Relaxed crystal structures

Ag2FeCl4 (I-42m), relaxed in r2SCAN+U:
{"group": "I-42m", "cell": {"a": 5.926, "c": 11.223}, "sites": [["Ag", "4d", 0, 0.5, 0.25], ["Fe", "2a", 0, 0, 0], ["Cl", "8i", 0.2302, 0.2302, 0.1158]]}

FeNbCl6 (C2), relaxed in r2SCAN+U:
{"group": "C2", "cell": {"a": 6.183, "b": 11.239, "c": 6.117, "beta": 90.85}, "sites": [["Fe", "2a", 0, 0, 0], ["Nb", "2a", 0, 0.6795, 0], ["Cl", "4c", 0.1464, 0.8348, 0.7745], ["Cl", "4c", 0.1813, 0.5225, 0.7753], ["Cl", "4c", 0.191, 0.1616, 0.767]]}

FeRuCl6 (P312), relaxed in r2SCAN+U:
{"group": "P312", "cell": {"a": 6.078, "c": 6.095}, "sites": [["Fe", "1a", 0, 0, 0], ["Ru", "1c", "1/3", "2/3", 0], ["Cl", "6l", 0.3141, 0.3381, 0.2216]]}
